Relaxed crystal structures

YPtCu (Cmcm), relaxed in r2SCAN+rVV10:
{"group": "Cmcm", "cell": {"a": 4.169, "b": 9.755, "c": 5.435}, "sites": [["Y", "4c", 0, 0.2963, 0.25], ["Pt", "4c", 0, 0.5944, 0.25], ["Cu", "4a", 0, 0, 0]]}

YPtCu (Imm2), relaxed in r2SCAN+rVV10:
{"group": "Imm2", "cell": {"a": 4.213, "b": 6.935, "c": 7.598}, "sites": [["Y", "2a", 0, 0, 0.54], ["Y", "2b", 0, 0.5, 0.4492], ["Cu", "4d", 0, 0.1878, 0.1604], ["Pt", "4d", 0, 0.2856, 0.8407]]}

MgTiPt2 (P4/mmm), relaxed in r2SCAN+rVV10:
{"group": "P4/mmm", "cell": {"a": 2.885, "c": 7.349}, "sites": [["Mg", "1a", 0, 0, 0], ["Ti", "1b", 0, 0, 0.5], ["Pt", "2h", 0.5, 0.5, 0.2537]]}

MgTiPt2 (Fm-3m), relaxed in r2SCAN+rVV10:
{"group": "Fm-3m", "cell": {"a": 6.279}, "sites": [["Mg", "4a", 0, 0, 0], ["Ti", "4b", 0.5, 0.5, 0.5], ["Pt", "8c", 0.25, 0.25, 0.25]]}

Pt4Zn3Al (I4/mmm), relaxed in r2SCAN+rVV10:
{"group": "I4/mmm", "cell": {"a": 4.013, "c": 13.958}, "sites": [["Pt", "8g", 0, 0.5, 0.1222], ["Zn", "2a", 0, 0, 0], ["Zn", "4e", 0, 0, 0.2485], ["Al", "2b", 0, 0, 0.5]]}

Pt2Cu3 (R-3m), relaxed in r2SCAN+rVV10:
{"group": "R-3m", "cell": {"a": 2.686, "c": 31.493}, "sites": [["Pt", "6c", 0, 0, 0.4011], ["Cu", "3a", 0, 0, 0], ["Cu", "6c", 0, 0, 0.1974]]}
